Relaxed point defects in Sr3Zr2O7 (I4/mmm)

Each is one defect in a periodic cell, named by the atoms that it adds and removes. Nearby atoms may have rearranged, and its site needn't be the most stable one. Unless it was free, the lattice is the bulk crystal's, which may come from another functional.

Mn in place of one Zr atom (MnO63Sr27Zr17, charge +3), loosely relaxed in r2SCAN:
108
Lattice="12.4151 0 0 0 12.4151 0 6.2075 6.2075 10.4788" pbc="T T T"
O 9.823 2.122 0.018
O 2.023 2.525 0.011
Sr 4.086 4.094 0.011
Sr 12.364 4.133 0.04
Sr 0.021 8.352 0.024
O 2.438 10.351 0.005
Sr 0.025 12.399 0.012
Sr 4.099 12.43 0.034
Sr 8.271 12.42 0.04
Sr 4.069 8.397 0.083
O 4.165 6.196 1.731
O 6.19 8.256 1.707
O 4.128 2.079 1.814
O 8.274 6.241 1.773
O 12.422 10.414 1.794
O 10.304 12.407 1.824
O 12.379 2.053 1.857
O 6.241 4.151 1.944
O 2.001 8.289 1.9
O 8.272 10.353 1.933
O 2.082 12.443 1.853
O 10.368 4.144 1.965
Zr 6.215 6.22 2.025
Zr 10.352 10.324 2.032
Zr 2.058 2.105 2.063
Zr 6.208 2.056 2.117
Zr 10.277 2.069 2.058
Zr 2.063 6.211 2.129
Zr 10.373 6.226 2.111
Zr 6.204 10.342 2.105
Zr 2.081 10.372 2.097
O 6.186 12.397 2.196
O 2.082 4.151 2.434
O 12.427 6.174 2.391
O 10.39 8.281 2.392
O 4.132 10.299 2.395
O 8.245 2.051 2.53
Sr 12.387 12.435 3.812
Sr 12.346 3.963 3.918
Sr 4.176 4.194 3.935
Sr 8.253 4.253 3.903
Sr 8.261 8.225 3.94
Sr 12.462 8.421 3.937
Sr 8.433 12.311 3.93
Sr 4.055 12.544 3.936
O 6.222 6.299 4.027
Sr 4.248 8.241 3.961
O 14.857 6.479 4.143
O 6.435 10.052 4.146
O 14.117 10.434 4.147
O 10.444 10.625 4.115
O 14.413 14.213 4.144
O 10.639 14.393 4.128
O 9.998 6.029 4.157
O 5.758 14.587 4.156
O 8.021 4.095 6.339
O 11.979 8.377 6.309
O 3.972 12.032 6.297
O 8.712 12.601 6.339
O 12.519 16.09 6.343
O 4.239 4.471 6.36
O 8.243 8.078 6.373
O 4.403 8.162 6.39
Sr 14.743 6.269 6.539
Sr 10.254 6.396 6.545
Sr 6.239 14.65 6.524
Sr 10.33 14.552 6.538
Sr 6.221 6.24 6.579
Sr 6.061 10.233 6.553
Sr 10.404 10.42 6.564
Sr 14.382 10.543 6.614
Sr 14.39 14.407 6.615
O 12.435 12.399 6.793
O 14.469 8.434 8.003
O 16.597 14.471 7.988
O 12.619 6.215 8.134
O 8.389 10.372 8.129
O 6.236 12.456 8.051
O 10.363 16.65 8.1
Zr 12.419 8.337 8.349
Zr 16.533 12.439 8.346
Zr 12.419 16.66 8.342
Zr 8.264 8.314 8.444
O 12.362 10.431 8.436
Zr 8.195 12.42 8.356
Zr 16.546 16.517 8.417
Zr 8.302 16.584 8.422
Zr 16.508 8.297 8.469
Mn 12.225 12.536 8.523
O 14.446 12.486 8.505
O 14.451 16.305 8.5
O 8.223 6.228 8.606
O 16.633 10.366 8.621
O 10.523 12.392 8.573
O 12.312 14.253 8.607
O 8.432 14.47 8.563
O 6.218 16.518 8.641
O 16.404 6.184 8.681
O 10.351 8.161 8.668
O 6.173 8.259 8.653
O 12.519 12.227 10.168
Sr 14.43 10.38 10.396
O 12.141 16.7 10.422
O 12.726 8.155 10.458
O 8.072 12.164 10.451
O 16.821 12.681 10.457
Sr 14.521 14.463 10.458
O 16.504 16.099 10.462

Mn in place of one Zr atom (MnO63Sr27Zr17, charge +1, atomic moments summing to 2 μB), loosely relaxed in r2SCAN:
108
Lattice="12.4151 0 0 0 12.4151 0 6.2075 6.2075 10.4788" pbc="T T T"
O 6.157 1.782 0.002
O 2.374 2.358 0.016
O 10.111 2.429 0.01
Sr 12.42 4.111 0.012
Sr 12.427 8.292 0.035
O 2.328 10.002 0.009
O 9.985 10.094 0.004
Sr 8.276 12.412 0.024
Sr 12.417 12.422 0.022
O 12.417 2.087 1.782
O 6.208 4.137 1.819
O 4.144 6.238 1.764
O 8.281 6.21 1.776
O 6.243 8.281 1.813
O 12.408 10.38 1.757
O 2.107 12.409 1.763
O 10.358 12.419 1.761
Zr 10.33 2.08 2.045
Zr 6.218 6.213 2.009
Zr 2.072 10.327 2.045
Zr 10.33 10.342 2.038
Zr 2.088 2.074 2.056
Zr 10.373 6.201 2.15
Zr 6.203 2.048 2.161
O 8.27 1.965 2.171
O 2.046 4.137 2.241
Zr 2.043 6.203 2.154
O 1.943 8.266 2.24
O 10.434 8.274 2.165
O 4.133 10.325 2.218
Zr 6.208 10.362 2.163
O 4.137 2.05 2.298
O 10.344 4.135 2.302
O 8.275 10.417 2.273
O 12.413 6.153 2.51
O 6.155 12.409 2.489
Sr 12.411 3.896 3.912
Sr 4.225 4.196 3.937
Sr 8.217 4.199 3.943
Sr 4.206 8.223 3.941
Sr 8.213 8.243 3.941
Sr 12.39 8.49 3.922
Sr 3.914 12.395 3.915
Sr 8.473 12.426 3.924
Sr 12.409 12.407 3.918
O 6.214 6.21 4.031
O 10.568 10.531 4.12
O 14.267 10.556 4.122
O 10.539 14.242 4.124
O 14.234 14.259 4.13
O 2.541 6.208 4.175
O 9.898 6.271 4.177
O 6.188 9.928 4.199
O 6.268 14.898 4.197
O 12.347 3.778 6.293
O 12.432 8.639 6.304
O 3.737 12.446 6.305
O 8.69 12.383 6.31
O 4.366 4.338 6.384
O 8.094 4.366 6.389
O 4.33 8.055 6.386
O 8.067 8.075 6.387
Sr 6.209 6.213 6.548
Sr 10.157 6.199 6.572
Sr 14.691 6.228 6.575
Sr 6.216 10.14 6.586
Sr 10.481 10.471 6.617
Sr 14.333 10.494 6.619
O 12.409 12.41 6.617
Sr 10.48 14.341 6.614
Sr 14.327 14.333 6.618
Sr 6.199 14.69 6.586
O 12.434 6.21 8.026
O 6.21 12.42 7.996
O 16.554 10.358 8.228
O 8.289 14.473 8.24
O 14.472 16.55 8.219
O 10.351 8.248 8.27
Zr 12.412 8.266 8.328
O 14.474 8.287 8.329
O 8.281 10.353 8.295
Zr 8.26 12.415 8.333
Zr 16.563 12.414 8.328
O 16.545 14.474 8.313
O 10.352 16.592 8.342
Zr 12.415 16.565 8.317
Zr 8.29 8.283 8.45
Zr 16.535 16.545 8.447
Zr 16.543 8.295 8.451
Mn 12.392 12.411 8.509
Zr 8.285 16.54 8.452
O 12.393 10.453 8.581
O 10.454 12.416 8.597
O 14.379 12.408 8.59
O 12.405 14.379 8.574
O 8.282 6.205 8.737
O 16.517 6.213 8.728
O 6.209 8.31 8.715
O 6.2 16.513 8.728
O 12.433 12.416 10.334
Sr 10.417 10.397 10.426
Sr 14.409 10.415 10.415
Sr 10.441 14.443 10.421
Sr 14.408 14.424 10.411
O 7.975 12.419 10.477
O 16.853 12.361 10.478
O 12.445 16.833 10.476
Sr 10.352 18.613 10.472

Al in place of one Zr atom (AlO63Sr27Zr17, charge +1), loosely relaxed in r2SCAN:
108
Lattice="12.4151 0 0 0 12.4151 0 6.2075 6.2075 10.4788" pbc="T T T"
O 2.171 1.645 0.006
O 6.45 2.283 0
Sr 4.2 4.027 0.046
Sr 4.195 8.391 0.049
O 6.437 10.125 0.004
O 2.178 10.76 0.007
Sr 12.35 4.118 0.059
Sr 12.35 8.297 0.057
O 8.16 6.216 1.539
O 12.387 2.07 1.8
O 2.085 4.12 1.809
O 4.107 6.205 1.841
O 2.085 8.292 1.815
O 12.387 10.348 1.798
O 6.349 12.415 1.761
O 4.142 1.973 2.01
O 10.313 4.15 2.02
Zr 2.006 6.204 2.013
O 10.325 8.265 2.024
O 4.139 10.446 2.024
Zr 2.045 2.02 2.074
Zr 6.232 2.051 2.116
Zr 10.301 2.064 2.088
Zr 6.163 6.209 2.112
Zr 10.303 6.207 2.058
Zr 2.042 10.395 2.078
Zr 6.228 10.364 2.12
Zr 10.302 10.35 2.087
O 10.223 12.415 2.101
O 6.089 4.138 2.16
O 6.081 8.279 2.178
O 8.27 2.135 2.443
O 12.353 6.204 2.44
O 8.269 10.271 2.434
O 1.946 12.415 2.552
Sr 12.393 4.029 3.905
Sr 3.974 4.138 3.904
Sr 3.976 8.274 3.902
Sr 12.384 8.387 3.906
Sr 4.21 12.418 3.938
Sr 8.272 4.206 3.955
Sr 8.269 8.204 3.956
Sr 8.191 12.416 4.019
Sr 12.236 12.408 4.003
O 14.426 2.452 4.139
O 6.446 6.199 4.086
O 9.839 6.206 4.1
O 14.74 6.212 4.09
O 14.421 9.955 4.14
O 10.67 10.326 4.16
O 6.098 10.694 4.18
O 6.078 14.159 4.176
O 10.684 14.504 4.159
O 4.507 4.195 6.305
O 12.266 4.403 6.302
O 12.264 8.004 6.302
O 4.502 8.221 6.303
O 16.095 12.412 6.301
O 8.209 3.794 6.357
O 8.213 8.618 6.357
Sr 6.12 6.212 6.508
Sr 10.435 6.206 6.549
Sr 14.263 6.2 6.491
Sr 6.142 10.166 6.526
Sr 14.416 10.469 6.546
O 8.903 12.409 6.497
O 12.465 12.416 6.464
Sr 14.42 14.36 6.547
Sr 6.144 14.657 6.527
Sr 10.407 10.368 6.601
Sr 10.396 14.456 6.599
O 6.228 12.411 7.89
O 8.165 6.205 8.055
O 14.522 8.235 8.065
O 14.521 16.59 8.073
O 12.488 10.424 8.301
Al 12.606 12.415 8.285
Zr 16.494 12.414 8.339
O 12.488 14.405 8.295
Zr 8.294 8.282 8.411
Zr 12.454 8.32 8.378
Zr 16.556 8.262 8.377
O 16.508 10.351 8.376
Zr 8.148 12.415 8.436
O 16.509 14.477 8.372
Zr 8.295 16.545 8.41
Zr 12.454 16.508 8.379
Zr 16.555 16.567 8.376
O 16.803 6.207 8.51
O 10.385 8.192 8.489
O 10.385 16.634 8.482
O 14.409 12.413 8.637
O 12.524 6.206 8.661
O 6.24 8.484 8.675
O 8.563 10.398 8.66
O 8.563 14.429 8.661
O 6.24 16.345 8.674
O 10.861 12.417 9.214
O 12.075 12.418 10.16
Sr 6.301 6.206 10.432
Sr 10.419 6.207 10.439
Sr 14.446 6.208 10.445
Sr 14.489 10.352 10.379
O 16.88 12.414 10.425
Sr 14.49 14.48 10.372
O 16.175 8.294 10.467
O 7.683 12.415 10.454
O 16.178 16.533 10.467

Al in place of one Zr atom (AlO63Sr27Zr17, charge -1), loosely relaxed in r2SCAN:
108
Lattice="12.4151 0 0 0 12.4151 0 6.2075 6.2075 10.4788" pbc="T T T"
O 12.444 10.377 1.742
O 2.067 12.463 1.737
O 4.149 2.109 1.849
O 12.363 2.119 1.765
O 10.278 12.378 1.77
O 10.184 4.151 1.864
O 2.072 8.269 1.865
O 8.262 10.191 1.873
Zr 2.049 2.138 2.025
Zr 10.267 2.062 2.034
O 6.398 4.143 2.039
O 4.131 6.016 2.027
Zr 6.205 6.218 1.974
O 8.274 6.465 2.003
O 5.949 8.282 1.999
Zr 10.357 10.285 2.026
Zr 2.119 10.371 2.02
Zr 6.243 2.068 2.119
O 12.409 6.084 2.082
Zr 2.063 6.169 2.121
Zr 10.344 6.242 2.111
Zr 6.169 10.343 2.111
O 6.266 12.41 2.064
O 10.49 8.267 2.548
O 8.265 2.01 2.606
O 2.039 4.136 2.606
O 4.134 10.446 2.563
Sr 12.257 4.071 3.932
Sr 4.263 4.159 3.94
Sr 8.26 4.263 3.944
Sr 4.152 8.17 3.945
Sr 8.344 12.251 3.938
Sr 12.41 12.422 3.92
Sr 4.052 12.585 3.945
Sr 8.18 8.271 3.951
Sr 12.59 8.357 3.957
O 6.225 6.239 4.095
O 14.115 10.391 4.094
O 10.365 10.693 4.097
O 14.436 14.103 4.096
O 10.715 14.456 4.099
O 10.264 5.813 4.171
O 14.541 6.636 4.175
O 6.603 10.271 4.17
O 5.776 14.535 4.173
O 12.822 4.046 6.304
O 11.985 8.377 6.314
O 4.036 12.002 6.306
O 8.376 12.834 6.306
O 7.897 4.161 6.379
O 4.161 4.513 6.371
O 8.266 7.917 6.384
O 4.504 8.265 6.372
O 12.413 12.424 6.475
Sr 6.368 14.513 6.546
Sr 14.519 6.056 6.55
Sr 6.21 6.224 6.566
Sr 10.306 6.367 6.554
Sr 6.052 10.315 6.555
Sr 10.549 10.487 6.568
Sr 14.349 10.563 6.574
Sr 10.482 14.278 6.561
Sr 14.271 14.36 6.569
O 14.466 8.29 7.926
O 8.302 10.362 7.931
O 16.563 14.475 7.929
O 10.353 16.532 7.93
O 12.41 6.211 8.343
O 6.205 12.382 8.33
Zr 8.267 8.336 8.433
Zr 12.432 8.331 8.361
Zr 16.495 8.275 8.422
Zr 8.319 12.399 8.357
Zr 16.504 12.44 8.356
Zr 12.391 16.51 8.356
Zr 16.56 16.508 8.421
Zr 8.322 16.566 8.427
O 12.449 10.436 8.45
O 10.424 12.392 8.458
Al 12.413 12.421 8.459
O 14.4 12.467 8.456
O 12.373 14.404 8.459
O 16.517 10.354 8.647
O 8.254 14.482 8.641
O 14.476 16.536 8.626
O 8.311 6.236 8.711
O 16.515 6.189 8.692
O 6.181 8.299 8.696
O 10.35 8.3 8.663
O 6.226 16.568 8.714
Sr 10.408 10.417 10.391
Sr 14.425 10.412 10.396
O 12.41 12.411 10.375
Sr 10.413 14.422 10.386
Sr 14.418 14.437 10.393
Sr 10.355 6.241 10.467
Sr 18.605 6.221 10.475
O 12.774 8.261 10.476
O 15.976 8.286 10.474
O 8.283 8.877 10.477
Sr 18.574 10.389 10.463
O 8.245 12.077 10.474
O 16.607 12.759 10.467
Sr 6.236 14.493 10.465
O 16.527 15.989 10.468
O 8.857 16.523 10.472
O 12.075 16.591 10.466
Sr 14.452 18.587 10.458

One O vacancy (O62Sr27Zr18, charge +2), loosely relaxed in r2SCAN:
107
Lattice="12.4151 0 0 0 12.4151 0 6.2075 6.2075 10.4788" pbc="T T T"
O 2.132 2.108 0.008
O 10.271 2.096 0.013
O 2.115 10.316 0.006
O 10.303 10.327 0.006
Sr 12.419 12.411 0.046
Sr 3.995 3.986 0.075
Sr 8.425 3.987 0.079
Sr 3.979 8.423 0.068
Sr 8.432 8.423 0.071
O 12.416 6.192 1.622
O 6.214 12.411 1.633
O 12.417 2.013 1.914
O 12.416 10.41 1.935
Zr 6.21 2.06 2.041
Zr 2.059 6.204 2.037
Zr 10.357 6.206 2.04
Zr 6.207 10.347 2.046
O 2.066 12.414 1.958
O 10.348 12.414 1.973
Zr 2.054 2.051 2.143
O 4.133 2.086 2.085
O 8.285 2.086 2.124
Zr 10.363 2.052 2.148
O 2.071 4.128 2.087
O 10.339 4.128 2.09
O 2.056 8.284 2.062
O 10.361 8.285 2.054
O 4.131 10.319 2.09
O 8.287 10.315 2.087
Zr 2.053 10.363 2.14
Zr 10.365 10.363 2.139
Zr 6.209 6.213 2.175
O 6.212 4.142 2.279
O 4.14 6.215 2.286
O 8.278 6.22 2.323
O 6.21 8.274 2.349
Sr 12.419 12.412 3.81
Sr 4.188 4.185 3.904
Sr 8.231 4.176 3.901
Sr 4.157 8.231 3.899
Sr 8.269 8.256 3.898
Sr 8.168 12.418 3.947
Sr 12.414 4.225 3.959
Sr 12.412 8.196 3.956
Sr 4.236 12.416 3.953
O 10.637 6.222 4.103
O 14.221 6.223 4.105
O 6.214 10.66 4.106
O 6.191 14.211 4.109
O 10.513 10.465 4.199
O 14.316 10.481 4.199
O 10.564 14.329 4.201
O 14.302 14.319 4.197
O 6.179 6.147 4.264
O 4.061 4.052 6.312
O 8.355 4.06 6.31
O 8.327 8.343 6.311
O 4.104 8.357 6.313
O 12.419 4.456 6.371
O 12.412 7.953 6.366
O 4.452 12.419 6.37
O 7.965 12.424 6.365
Sr 10.471 6.201 6.547
Sr 6.203 10.468 6.547
Sr 6.208 6.222 6.617
Sr 14.36 6.2 6.551
Sr 10.222 10.215 6.592
Sr 14.617 10.218 6.591
Sr 6.206 14.363 6.552
Sr 10.221 14.613 6.586
Sr 14.612 14.612 6.587
O 12.421 10.419 7.927
O 10.425 12.413 7.923
O 14.408 12.414 7.914
O 12.419 14.406 7.918
O 8.28 6.206 8.423
O 16.567 6.206 8.413
Zr 8.269 8.268 8.385
Zr 12.416 8.292 8.423
O 14.479 8.277 8.444
Zr 16.563 8.27 8.388
Zr 8.297 12.414 8.424
Zr 16.532 12.413 8.428
O 6.209 16.549 8.419
Zr 12.414 16.528 8.43
Zr 8.272 16.56 8.381
Zr 16.561 16.56 8.382
O 6.209 8.272 8.465
O 10.354 8.302 8.466
O 8.289 10.352 8.464
O 16.53 10.351 8.479
Zr 12.42 12.416 8.5
O 8.295 14.476 8.484
O 16.528 14.476 8.492
O 10.355 16.523 8.475
O 14.477 16.545 8.478
O 12.404 6.203 8.759
O 6.206 12.415 8.755
Sr 10.219 6.209 10.468
Sr 14.607 6.208 10.467
O 12.43 8.755 10.461
Sr 6.216 10.222 10.466
O 8.768 12.402 10.46
O 12.436 12.429 10.467
O 16.048 12.403 10.465
Sr 6.211 14.605 10.471
O 12.415 16.044 10.469

One O vacancy (O62Sr27Zr18, charge +1, atomic moments summing to 0.2 μB), relaxed in r2SCAN:
107
Lattice="12.4151 0 0 0 12.4151 0 6.2075 6.2075 10.4788" pbc="T T T"
O 2.337 1.841 0.012
O 6.21 6.424 -0.001
Sr 0.001 8.324 0.004
Sr 4.019 8.324 0.048
Sr 8.413 8.344 0.038
O 6.225 9.861 0.012
O 2.012 10.67 0.018
O 10.389 10.657 0.004
Sr 12.411 12.354 0.002
Sr 4.052 4.012 0.058
Sr 8.382 4.019 0.056
O 12.416 6.205 1.658
O 6.209 12.413 1.725
O 12.415 1.846 1.773
O 1.959 8.298 1.796
O 10.452 8.297 1.814
O 1.982 4.119 1.923
O 10.448 4.116 1.876
Zr 6.212 2.088 2.034
O 6.18 4.168 2.012
Zr 2.06 6.211 2.021
Zr 10.358 6.207 2.012
O 4.138 10.257 1.987
O 8.281 10.262 1.987
Zr 2.07 2.045 2.111
Zr 10.345 2.047 2.098
Zr 6.211 10.291 2.09
Zr 2.062 10.371 2.144
Zr 10.354 10.376 2.142
O 12.414 10.584 2.14
O 4.142 2.18 2.197
O 8.276 2.204 2.21
Zr 6.209 6.228 2.209
O 4.139 6.279 2.276
O 8.275 6.25 2.277
O 2.241 12.413 2.428
O 10.175 12.417 2.418
O 6.212 8.275 2.568
Sr 12.413 12.603 3.835
Sr 4.22 4.161 3.929
Sr 8.21 4.166 3.937
Sr 4.01 8.276 3.947
Sr 8.413 8.277 3.939
Sr 12.414 8.262 3.944
Sr 4.336 12.457 3.939
Sr 8.092 12.461 3.943
Sr 12.411 4.15 3.953
O 10.481 6.243 4.083
O 14.341 6.284 4.092
O 6.216 10.77 4.114
O 6.207 14.315 4.128
O 10.661 14.651 4.148
O 10.312 9.984 4.179
O 14.511 9.968 4.18
O 14.157 14.639 4.158
O 6.207 5.823 4.257
O 4.109 3.764 6.318
O 8.33 3.802 6.331
O 12.378 7.927 6.327
O 8.012 8.439 6.331
O 4.445 8.488 6.33
O 12.403 4.468 6.372
O 4.315 12.453 6.387
O 8.117 12.494 6.387
Sr 10.523 6.191 6.541
Sr 14.283 6.197 6.549
Sr 6.214 10.381 6.529
Sr 6.222 6.363 6.577
Sr 10.244 10.315 6.594
Sr 14.613 10.333 6.591
Sr 6.211 14.472 6.559
Sr 10.229 14.526 6.552
Sr 14.597 14.534 6.553
O 12.416 14.437 7.938
O 16.42 6.202 8.047
O 8.449 6.205 8.105
O 12.437 10.407 8.127
O 10.385 12.43 8.114
O 14.452 12.45 8.097
O 14.486 8.35 8.225
O 10.35 8.406 8.309
Zr 8.275 8.246 8.397
Zr 16.559 8.242 8.386
Zr 12.417 8.295 8.373
Zr 12.412 16.486 8.423
Zr 8.271 16.573 8.373
Zr 16.564 16.577 8.351
O 6.211 16.744 8.364
O 8.196 10.331 8.532
Zr 8.28 12.421 8.466
Zr 12.42 12.447 8.48
Zr 16.554 12.422 8.466
O 10.347 16.458 8.534
O 14.484 16.487 8.493
O 16.599 10.326 8.574
O 12.402 6.183 8.728
O 6.21 8.093 8.723
O 8.19 14.498 8.69
O 16.641 14.499 8.676
O 6.207 12.404 8.786
O 12.457 8.543 10.434
O 16.262 8.015 10.476
Sr 6.221 10.306 10.476
O 8.79 12.33 10.471
O 16.03 12.36 10.468
Sr 10.313 18.531 10.468
Sr 14.494 18.528 10.469

One O vacancy (O62Sr27Zr18), loosely relaxed in r2SCAN:
107
Lattice="12.4151 0 0 0 12.4151 0 6.2075 6.2075 10.4788" pbc="T T T"
Sr 8.252 4.121 0.011
O 6.2 6.519 0.006
Sr 4.128 8.304 0.028
Sr 8.303 8.261 0.035
O 6.249 9.813 0.014
O 1.759 10.224 0.009
O 10.89 10.341 0.006
O 8.243 2.065 1.752
O 12.426 2.107 1.841
O 6.161 4.146 1.838
O 2.229 4.15 1.81
O 10.437 8.264 1.801
O 4.132 10.229 1.808
O 8.31 10.35 1.829
O 6.175 12.385 1.789
O 10.346 12.445 1.814
O 12.41 6.022 1.942
Zr 6.163 2.06 2.047
Zr 10.32 2.123 2.031
Zr 10.391 10.361 2.044
Zr 2.114 2.088 2.072
Zr 2.058 6.225 2.074
Zr 10.342 6.176 2.103
O 8.271 6.253 2.097
O 4.137 6.395 2.147
Zr 2.047 10.341 2.147
Zr 6.219 10.301 2.056
O 2.092 12.417 2.082
Zr 6.201 6.221 2.171
O 1.863 8.274 2.299
O 4.146 2.056 2.526
O 10.273 4.145 2.519
O 6.273 8.27 2.543
O 12.426 10.471 2.514
Sr 4.064 4.247 3.95
Sr 12.513 4.165 3.945
Sr 4.078 8.347 3.948
Sr 8.421 8.294 3.948
Sr 8.271 12.429 3.909
Sr 12.376 12.63 3.859
Sr 8.155 4.073 3.955
Sr 12.296 8.298 3.979
Sr 4.179 12.298 3.951
O 14.448 5.914 4.14
O 10.076 10.185 4.106
O 6.126 10.657 4.108
O 10.3 14.186 4.093
O 6.586 14.457 4.104
O 14.139 14.654 4.117
O 6.19 5.762 4.192
O 10.415 6.618 4.154
O 2.562 10.346 4.176
O 8.719 4.202 6.303
O 7.863 8.355 6.329
O 8.197 12.147 6.332
O 4.21 12.844 6.331
O 3.894 4.037 6.378
O 12.3 4.358 6.379
O 4.114 7.901 6.368
O 12.819 8.18 6.359
Sr 10.41 6.072 6.535
Sr 14.396 10.249 6.548
Sr 6.326 10.382 6.524
Sr 10.243 10.469 6.546
Sr 6.123 14.453 6.516
Sr 14.602 14.484 6.524
Sr 10.345 14.57 6.537
Sr 14.485 6.187 6.573
Sr 6.172 6.339 6.554
O 10.336 8.247 7.903
O 16.577 10.336 7.924
O 12.546 14.461 8.04
O 6.214 16.627 8
O 8.116 14.485 8.159
O 10.353 12.581 8.296
Zr 8.261 16.541 8.348
O 8.301 6.194 8.437
Zr 8.306 8.267 8.38
Zr 12.361 8.263 8.395
Zr 16.547 8.312 8.433
O 14.468 12.291 8.358
Zr 8.274 12.443 8.402
Zr 12.412 12.445 8.43
Zr 16.539 12.373 8.373
Zr 16.586 16.559 8.448
O 12.281 10.361 8.503
O 6.199 12.314 8.539
Zr 12.433 16.499 8.451
O 8.398 10.348 8.612
O 12.365 6.172 8.663
O 16.549 6.234 8.7
O 6.221 8.277 8.666
O 14.453 8.327 8.694
O 16.538 14.467 8.688
O 10.342 16.422 8.675
O 14.51 16.623 8.653
Sr 14.461 6.225 10.474
O 8.706 8.167 10.467
O 11.914 8.293 10.456
O 16.558 8.836 10.471
Sr 10.323 10.294 10.474
Sr 18.611 10.352 10.464
O 16.451 12.041 10.476
O 8.383 12.721 10.474
Sr 18.612 14.447 10.477
Sr 6.228 18.599 10.463
Sr 10.345 18.583 10.476

One O vacancy (O62Sr27Zr18, charge +2), loosely relaxed in HSE06:
107
Lattice="12.4151 0 0 0 12.4151 0 6.2075 6.2075 10.4788" pbc="T T T"
O 2.13 2.101 0.006
O 10.272 2.085 0.01
O 2.106 10.327 0.003
O 10.313 10.338 0.003
Sr 12.417 12.413 0.042
Sr 3.995 3.984 0.081
Sr 8.426 3.987 0.083
Sr 3.975 8.426 0.07
Sr 8.438 8.427 0.071
O 12.416 6.19 1.65
O 6.215 12.411 1.663
O 12.417 2.005 1.923
Zr 6.209 2.063 2.046
Zr 2.06 6.205 2.043
Zr 10.357 6.205 2.045
O 12.416 10.422 1.954
O 2.074 12.414 1.977
O 10.339 12.414 1.995
Zr 2.058 2.055 2.135
O 4.133 2.086 2.089
O 8.285 2.086 2.126
Zr 10.361 2.054 2.14
O 2.069 4.128 2.091
O 10.342 4.128 2.088
O 2.048 8.285 2.057
O 10.369 8.285 2.055
O 4.131 10.315 2.092
Zr 6.207 10.344 2.052
O 8.286 10.31 2.086
Zr 2.056 10.36 2.132
Zr 10.361 10.361 2.131
Zr 6.21 6.21 2.187
O 6.214 4.143 2.256
O 4.141 6.218 2.272
O 8.278 6.223 2.312
O 6.209 8.271 2.345
Sr 12.416 12.423 3.785
Sr 4.2 4.187 3.901
Sr 8.221 4.18 3.898
Sr 4.148 8.232 3.898
Sr 8.274 8.257 3.895
Sr 8.164 12.409 3.946
Sr 12.415 4.226 3.957
Sr 12.416 8.188 3.957
Sr 4.246 12.417 3.95
O 10.615 6.219 4.101
O 14.245 6.223 4.103
O 6.213 10.64 4.104
O 6.197 14.234 4.106
O 10.507 10.453 4.189
O 14.321 10.474 4.188
O 10.55 14.344 4.193
O 14.306 14.326 4.187
O 6.176 6.139 4.26
O 4.052 4.048 6.315
O 8.363 4.056 6.313
O 8.32 8.34 6.315
O 4.116 8.367 6.316
O 12.419 4.441 6.375
O 12.409 7.97 6.369
O 4.436 12.415 6.375
O 7.982 12.429 6.37
Sr 6.208 10.475 6.547
Sr 6.21 6.222 6.613
Sr 10.481 6.202 6.551
Sr 14.348 6.203 6.554
Sr 10.221 10.219 6.597
Sr 14.614 10.221 6.595
Sr 6.203 14.356 6.553
Sr 10.227 14.604 6.593
Sr 14.607 14.606 6.59
O 12.419 10.421 7.943
O 10.427 12.411 7.94
O 14.406 12.412 7.931
O 12.419 14.405 7.934
O 8.28 6.206 8.41
O 16.565 6.207 8.394
Zr 8.272 8.271 8.387
Zr 12.417 8.289 8.418
O 14.479 8.284 8.434
Zr 16.561 8.27 8.388
Zr 8.294 12.414 8.422
Zr 16.534 12.415 8.427
O 6.209 16.549 8.406
Zr 12.414 16.531 8.429
Zr 8.272 16.558 8.381
Zr 16.56 16.559 8.381
O 6.209 8.27 8.46
O 10.355 8.305 8.454
O 8.291 10.352 8.456
O 16.529 10.352 8.475
Zr 12.419 12.417 8.507
O 8.298 14.475 8.478
O 16.525 14.476 8.485
O 10.355 16.522 8.467
O 14.476 16.539 8.471
O 6.206 12.416 8.749
O 12.405 6.202 8.754
Sr 10.232 6.208 10.469
Sr 14.599 6.207 10.467
O 12.431 8.724 10.46
Sr 6.216 10.234 10.469
O 8.743 12.4 10.46
O 12.431 12.432 10.466
O 16.073 12.404 10.466
Sr 6.212 14.594 10.474
O 12.414 16.067 10.471
